Relaxed surfaces of Au5Ge3Ca4 (P-6m2)

Miller indices refer to the conventional cell with roughly a = 9.1 Å, c = 3.6 Å. A slab's termination, or an adsorbate's site, needn't be the most stable one. Unless it was free, the lattice is the bulk crystal's, which may come from another functional.

A (20-21) slab (20 Au, 16 Ca and 12 Ge atoms), relaxed in r2SCAN with the first 24 atoms held:
48
Lattice="9.0835 0 0 4.5417 10.7297 0 0 0 24.0265" pbc="T T F"
Ge 2.223 2.059 10.241
Ge 6.86 2.059 10.241
Au 9.083 7.444 10.222
Ge 4.542 7.484 10.185
Ca 9.083 4.326 10.625
Ca 4.542 4.28 10.668
Ca 6.867 9.622 10.689
Ca 11.3 9.622 10.689
Au 4.542 1.232 11.008
Au 9.083 1.117 11.114
Au 6.678 6.425 11.167
Au 11.489 6.425 11.167
Ge 2.223 4.54 12.916
Ge 6.86 4.54 12.916
Au 9.083 9.925 12.897
Ge 4.542 9.965 12.86
Ca 4.542 6.762 13.343
Ca 9.083 6.808 13.3
Ca 2.325 1.374 13.364
Ca 6.758 1.374 13.364
Au 4.542 3.713 13.683
Au 9.083 3.599 13.789
Au 6.678 8.906 13.842
Au 11.489 8.906 13.842
Ge 2.242 0.088 7.95
Ge 6.842 0.088 7.95
Ca 4.542 2.064 7.906
Ca 9.083 2.052 7.927
Au 9.083 5.274 7.861
Ge 4.542 5.553 7.854
Ca 6.842 7.428 8.03
Ca 11.325 7.428 8.03
Au 9.083 9.763 8.468
Au 2.464 4.191 8.596
Au 6.62 4.191 8.596
Au 4.542 9.676 8.635
Ge 9.083 1.536 15.39
Ge 6.801 6.855 15.494
Ge 11.366 6.855 15.494
Au 4.542 1.751 15.646
Ca 9.083 9.369 15.928
Ca 2.318 3.869 15.983
Ca 6.765 3.869 15.983
Ca 4.542 9.257 16.033
Au 4.542 6.102 16.226
Au 9.083 6.194 16.177
Au 2.177 0.635 16.279
Au 6.907 0.635 16.279

A (20-21) slab (20 Au, 16 Ca and 12 Ge atoms), relaxed in r2SCAN with the first 16 atoms held:
48
Lattice="9.0835 0 0 4.5417 10.7297 0 0 0 25.7195" pbc="T T F"
Ge 4.542 5.003 11.878
Au 9.083 4.962 11.915
Ge 6.765 10.307 11.934
Ge 11.402 10.307 11.934
Ca 9.083 1.845 12.318
Ca 4.542 1.799 12.361
Ca 6.867 7.141 12.382
Ca 11.3 7.141 12.382
Au 9.083 9.48 12.701
Au 4.542 9.366 12.807
Au 2.406 3.944 12.86
Au 6.678 3.944 12.86
Ge 2.223 2.059 14.609
Ge 6.86 2.059 14.609
Au 9.083 7.444 14.59
Ge 4.542 7.484 14.553
Au 11.392 9.777 7.79
Au 9.074 2.756 9.542
Ge 4.566 3.061 9.544
Ge 11.406 8.123 9.625
Ge 6.791 8.327 9.633
Ca 4.572 10.302 9.627
Ca 9.056 10.303 9.576
Ca 2.229 4.857 9.703
Ca 6.867 4.923 9.717
Au 9.061 7.23 10.119
Au 6.613 1.643 10.256
Au 2.473 1.712 10.283
Au 4.597 7.132 10.289
Ca 8.937 4.368 14.921
Ca 4.693 4.329 14.992
Ca 6.964 9.619 15.017
Ca 11.219 9.653 14.999
Au 9.082 1.054 15.489
Au 4.546 1.292 15.463
Au 11.481 6.354 15.556
Au 6.702 6.477 15.732
Ge 2.265 4.109 16.869
Ge 4.689 9.7 16.996
Au 9.045 10.007 17.356
Ca 6.817 1.648 17.593
Ca 9.107 6.963 17.612
Ca 2.245 1.291 17.657
Ca 4.485 6.838 17.741
Au 4.55 3.724 17.861
Au 9.064 3.85 17.853
Ge 6.797 4.89 17.906
Au 11.499 9.035 17.907

A (0001) slab (15 Au, 12 Ca and 9 Ge atoms), relaxed in r2SCAN with the first 12 atoms held:
36
Lattice="9.0835 0 0 -4.5417 7.8665 0 0 0 24.1411" pbc="T T F"
Au 0 0 11.158
Ge 4.542 0.055 11.158
Au 4.542 2.622 11.158
Au 0 2.778 11.158
Ge 2.318 3.906 11.158
Ge 6.765 3.906 11.158
Au -2.136 6.478 11.158
Au 2.136 6.478 11.158
Ca 2.217 1.28 12.983
Ca 6.867 1.28 12.983
Ca 0 5.244 12.983
Ca 4.542 5.307 12.983
Au 0 0 7.457
Au 0 2.889 7.777
Au -2.04 6.422 7.777
Au 2.04 6.422 7.777
Ge 4.542 0.088 8.108
Au 4.542 2.622 8.052
Ge 2.347 3.889 8.108
Ge 6.736 3.889 8.108
Ca 2.06 1.189 9.342
Ca 7.023 1.189 9.342
Ca 4.542 5.488 9.342
Ca 0 5.244 9.472
Au 0 0 14.829
Au 4.542 2.622 15.023
Au 0 2.786 14.969
Au -2.129 6.473 14.969
Au 2.129 6.473 14.969
Ge 4.542 0.049 15.165
Ge 2.313 3.909 15.165
Ge 6.77 3.909 15.165
Ca 2.158 1.246 16.545
Ca 6.925 1.246 16.545
Ca 4.542 5.374 16.545
Ca 0 5.244 16.678

A (10-11) slab (20 Au, 16 Ca and 12 Ge atoms), relaxed in r2SCAN with the first 18 atoms held:
48
Lattice="9.0835 0 0 4.5417 8.6714 0 0 0 27.7339" pbc="T T F"
Ge 4.542 3.12 11.375
Au 9.083 3.07 11.398
Au 2.406 1.81 11.982
Au 6.678 1.81 11.982
Ca 6.867 4.999 12.514
Ca 11.3 4.999 12.514
Ge 6.765 8.148 13.064
Ge 11.402 8.148 13.064
Au 9.083 7.125 13.539
Au 4.542 6.984 13.604
Ca 9.083 1.516 14.13
Ca 4.542 1.459 14.156
Au 9.083 4.605 14.708
Ge 4.542 4.655 14.684
Au 2.406 3.345 15.292
Au 6.678 3.345 15.292
Ca 6.867 6.534 15.824
Ca 11.3 6.534 15.824
Ca 9.083 7.134 7.556
Ca 4.542 7.21 7.629
Ge 4.542 1.743 8.259
Au 9.083 1.463 8.388
Au 2.495 0.254 8.582
Au 6.589 0.254 8.582
Ca 2.25 3.375 9.217
Ca 6.834 3.375 9.217
Ge 6.781 6.508 9.494
Ge 11.386 6.508 9.494
Au 9.083 5.471 10.017
Au 4.542 5.391 10.135
Ca 4.542 8.55 10.898
Ca 9.083 8.484 10.874
Ge 2.214 1.123 16.666
Ge 6.869 1.123 16.666
Au 4.542 0.022 16.966
Au 4.542 8.507 17.069
Ca 4.542 3.089 17.399
Ca 9.083 3.211 17.397
Ge 4.542 6.071 17.902
Au 9.083 6.15 18.096
Au 6.677 4.772 18.575
Au 11.49 4.772 18.575
Ca 6.828 7.907 19.183
Ca 11.339 7.907 19.183
Ge 2.264 2.258 19.293
Ge 6.82 2.258 19.293
Au 4.542 1.387 19.804
Au 9.083 1.406 19.809

A (11-21) slab (20 Au, 16 Ca and 12 Ge atoms), relaxed in r2SCAN with the first 24 atoms held:
48
Lattice="9.7888 0 0 -2.8546 9.3633 0 0 0 25.0937" pbc="T T F"
Ge 6.934 2.8 10.409
Ca -0.017 4.278 10.439
Au 2.72 6.006 10.354
Ca 3.4 8.997 10.439
Au 8.916 1.156 10.523
Ge 0.568 7.423 10.469
Ca 2.04 0.604 11.827
Au 4.952 2.019 11.861
Au 2.72 3.672 11.861
Ca 5.457 5.218 11.895
Au -1.495 6.794 11.861
Ge 6.231 8.321 11.861
Au 4.08 7.843 13.199
Ca 7.614 1.469 13.283
Ge 8.294 4.637 13.253
Ca 1.343 6.114 13.283
Ge 1.928 9.259 13.313
Au 0.487 2.992 13.368
Ge 0.657 0.794 14.705
Ca 3.4 2.44 14.671
Au 6.312 3.855 14.705
Au 4.08 5.509 14.705
Ca 6.816 7.054 14.739
Au -0.135 8.63 14.705
Ca 8.438 2.637 7.708
Ca 2.087 7.363 7.663
Au 1.293 4.37 7.822
Ge 5.79 1.375 7.853
Au 4.729 8.913 7.945
Ge -0.551 6.096 7.987
Ca -2.133 8.336 8.946
Au 1.414 1.92 9.033
Ca 4.128 3.514 9.025
Au 3.735 0.36 9.097
Au 7.131 5.142 9.141
Ge 5.079 6.701 9.252
Ge 6.035 1.471 15.865
Ge -0.199 6.228 15.876
Au 8.239 0.175 15.964
Ca 2.661 7.847 16.148
Ca -0.936 3.185 16.228
Au 1.815 4.651 16.204
Au 3.878 1.133 17.165
Ge 1.644 2.288 17.268
Au 7.518 5.601 17.288
Ca 4.733 4.198 17.383
Au 5.333 7.207 17.419
Ca -1.707 8.775 17.475
